Relaxed crystal structures

Y2FeCo2 (Cmce), relaxed in r2SCAN:
{"group": "Cmce", "cell": {"a": 5.363, "b": 9.478, "c": 7.124}, "sites": [["Y", "8f", 0, 0.1656, 0.4053], ["Fe", "4a", 0, 0, 0], ["Co", "8e", 0.25, 0.4217, 0.25]]}

Ta7Fe6 (R-3m), relaxed in r2SCAN:
{"group": "R-3m", "cell": {"a": 4.928, "c": 27.499}, "sites": [["Ta", "3a", 0, 0, 0], ["Ta", "6c", 0, 0, 0.1667], ["Ta", "6c", 0, 0, 0.3491], ["Ta", "6c", 0, 0, 0.4526], ["Fe", "18h", 0.1642, 0.8358, 0.7443]]}

GdFeSi (P4/nmm), relaxed in r2SCAN:
{"group": "P4/nmm", "origin": 2, "cell": {"a": 3.863, "c": 7.421}, "sites": [["Gd", "2c", 0.25, 0.25, 0.3432], ["Fe", "2a", 0.75, 0.25, 0], ["Si", "2c", 0.25, 0.25, 0.8016]]}
